Relaxed point defects in CsLuO2 (P63/mmc)

Each is one defect in a periodic cell, named by the atoms that it adds and removes. Nearby atoms may have rearranged, and its site needn't be the most stable one. Unless it was free, the lattice is the bulk crystal's, which may come from another functional.

Lu in place of one O atom (Cs18Lu19O35, charge +4, atomic moments summing to 0.4 μB), relaxed in r2SCAN:
72
Lattice="10.3872 0 0 5.1936 8.9956 0 0 0 13.6005" pbc="T T T"
Lu 6.917 0.018 0.004
Lu 5.219 3.033 0
Lu 6.909 5.958 0.001
Lu 10.366 5.997 0.004
Lu 13.834 6.004 0.008
O 12.113 4.965 1.039
O 13.875 8.016 1.039
O 3.407 1.983 1.104
O 6.914 2.031 1.063
O 5.18 5.005 1.073
O 8.623 4.993 1.063
O 10.359 8.014 1.059
O 6.898 8.051 1.101
Lu 1.621 1.063 1.392
Cs 6.911 4.012 3.441
Cs 5.175 1.015 3.467
Cs 8.624 1.013 3.53
Cs 3.441 4.013 3.46
Cs 10.367 4.028 3.531
Cs 5.174 7.018 3.462
Cs 8.639 7.018 3.471
Cs 12.105 7.014 3.46
Cs 1.735 1.005 4.215
O 6.906 2.009 5.702
O 5.172 5.011 5.699
O 8.638 5.01 5.701
O 12.093 4.991 5.702
O 10.348 8.019 5.709
O 13.842 8.023 5.704
O 3.458 2.016 5.781
O 10.353 2.016 5.775
O 6.905 7.995 5.783
Lu 6.901 0.015 6.804
Lu 5.192 3.025 6.814
Lu 8.619 3.021 6.829
Lu 6.902 5.987 6.814
Lu 10.364 6.012 6.803
Lu 13.831 6.009 6.792
Lu 12.099 3.063 6.914
Lu 8.686 8.98 6.92
Lu 15.515 8.982 6.915
O 5.187 1.012 7.948
O 8.623 1.01 7.945
O 3.444 4.024 7.937
O 6.909 4.008 7.915
O 10.365 4.024 7.944
O 5.164 7.001 7.938
O 8.645 6.999 7.947
O 12.099 7.01 7.896
O 1.71 1.016 7.966
Cs 3.451 2.007 10.097
Cs 6.899 2.001 10.137
Cs 10.347 2.013 10.128
Cs 5.181 4.998 10.125
Cs 8.634 5.01 10.136
Cs 12.093 5.046 10.068
Cs 6.905 7.989 10.098
Cs 10.394 7.985 10.126
Cs 13.791 7.985 10.069
O 3.529 4.064 12.408
O 5.168 6.902 12.404
O 5.201 1.026 12.475
O 8.609 1.038 12.483
O 6.896 4.014 12.502
O 10.329 4.023 12.481
O 8.637 6.98 12.476
O 12.106 7.004 12.542
O 1.492 1.138 12.893
Lu 12.177 3.348 13.25
Lu 15.31 8.765 13.251
Lu 8.897 8.86 13.398
Lu 8.51 3.083 13.516

Lu in place of one Cs atom (Cs17Lu19O36, charge +2), relaxed in r2SCAN:
72
Lattice="10.3872 0 0 5.1936 8.9956 0 0 0 13.6005" pbc="T T T"
Lu 1.796 3.031 0.109
Lu 8.604 3.028 0.108
Lu 5.199 8.926 0.107
O 6.958 1.949 1.043
O 3.443 1.951 1.045
O 8.714 4.992 1.045
O 12.074 4.995 1.047
O 6.956 8.039 1.044
O 10.391 7.993 1.041
O 13.829 8.04 1.044
O 10.393 1.996 1.091
O 5.2 4.993 1.077
Cs 5.2 1.009 3.431
Cs 8.657 6.997 3.429
Cs 12.126 6.999 3.433
Cs 1.736 1.006 3.47
Cs 8.66 1.004 3.47
Cs 3.47 4.001 3.452
Cs 6.928 4.002 3.452
Cs 10.393 4.003 3.471
Cs 5.2 6.998 3.452
O 3.443 2 5.698
O 6.927 2.001 5.696
O 10.381 2 5.723
O 5.185 5.001 5.671
O 8.654 4.99 5.696
O 12.104 4.991 5.697
O 6.913 8.009 5.697
O 10.376 7.999 5.684
O 13.846 8.007 5.695
Lu 3.455 0.004 6.798
Lu 6.916 0.005 6.798
Lu 10.379 0.016 6.841
Lu 5.185 3.006 6.794
Lu 8.661 2.993 6.84
Lu 12.098 2.994 6.842
Lu 6.914 5.999 6.795
Lu 10.378 6 6.796
Lu 13.842 6.001 6.796
O 5.187 1.007 7.9
O 3.463 4.005 7.907
O 6.912 4.004 7.906
O 5.186 6.992 7.907
O 8.646 6.998 7.902
O 12.113 6.999 7.9
O 1.717 1.006 7.968
O 8.652 1.003 7.957
O 10.38 3.998 7.963
Cs 3.456 2.004 10.098
Cs 6.931 2.004 10.101
Cs 8.648 4.981 10.094
Cs 12.122 4.985 10.098
Cs 6.912 7.993 10.092
Cs 13.86 7.992 10.1
Cs 5.192 4.993 10.189
Cs 10.385 7.992 10.153
Lu 10.395 1.997 11.17
O 1.507 1.132 12.274
O 8.901 1.133 12.268
O 10.395 3.725 12.273
O 5.2 0.983 12.477
O 3.453 3.986 12.513
O 6.948 3.984 12.513
O 5.2 7.012 12.514
O 8.674 6.999 12.478
O 12.112 6.999 12.479
Lu 5.201 3.004 13.56
Lu 3.478 5.989 13.56
Lu 6.923 5.987 13.556
Lu 10.392 6.052 13.576
Lu 8.709 8.964 13.571
Lu 12.069 8.961 13.577

Lu in place of one Cs atom (Cs17Lu19O36, charge +1, atomic moments summing to 0.4 μB), loosely relaxed in r2SCAN:
72
Lattice="10.3872 0 0 5.1936 8.9956 0 0 0 13.6005" pbc="T T T"
Lu 1.817 3.047 0.189
Lu 8.576 3.046 0.19
Lu 5.196 8.899 0.19
O 10.389 7.996 1.036
O 3.468 1.957 1.089
O 6.925 1.957 1.09
O 5.196 4.997 1.079
O 8.693 5.021 1.089
O 12.086 5.021 1.09
O 6.965 8.013 1.089
O 13.814 8.014 1.09
O 10.391 1.999 1.15
Cs 5.199 1.007 3.395
Cs 8.657 6.999 3.394
Cs 12.125 7 3.396
Cs 1.739 1.003 3.488
Cs 8.656 1.002 3.487
Cs 3.476 4.006 3.471
Cs 6.92 4.006 3.468
Cs 10.392 4.006 3.489
Cs 5.197 6.99 3.467
O 6.908 2.015 5.649
O 8.632 4.998 5.649
O 6.913 7.976 5.648
O 10.381 7.993 5.61
O 13.854 7.975 5.648
O 3.468 2.014 5.654
O 10.385 1.998 5.685
O 5.189 4.996 5.667
O 12.132 4.996 5.654
Lu 10.384 6.004 6.744
Lu 8.659 8.992 6.745
Lu 12.109 8.992 6.744
Lu 10.383 0.016 6.816
Lu 5.189 2.994 6.778
Lu 8.667 2.988 6.817
Lu 12.099 2.988 6.824
Lu 6.923 5.998 6.773
Lu 13.842 5.998 6.777
O 1.776 0.966 7.819
O 8.604 0.97 7.812
O 10.38 4.055 7.821
O 5.191 0.989 7.859
O 3.464 4.001 7.895
O 6.918 4.001 7.891
O 5.191 6.991 7.891
O 8.659 7 7.864
O 12.106 7.003 7.86
Cs 3.415 2.004 10.076
Cs 6.971 2.008 10.075
Cs 8.673 4.959 10.063
Cs 12.099 4.956 10.074
Cs 6.9 8.029 10.062
Cs 10.387 7.997 10.127
Cs 13.88 8.031 10.072
Cs 5.192 4.995 10.19
Lu 10.388 1.998 11.425
O 1.573 1.089 12.437
O 8.819 1.091 12.44
O 10.388 3.813 12.437
O 5.198 0.991 12.486
O 3.44 3.984 12.541
O 6.953 3.983 12.541
O 5.196 7.025 12.541
O 8.667 7 12.482
O 12.114 7.001 12.486
Lu 5.197 3.003 13.572
Lu 3.47 5.994 13.572
Lu 6.923 5.994 13.568
Lu 10.389 6.04 13.573
Lu 8.695 8.974 13.572
Lu 12.085 8.974 13.575
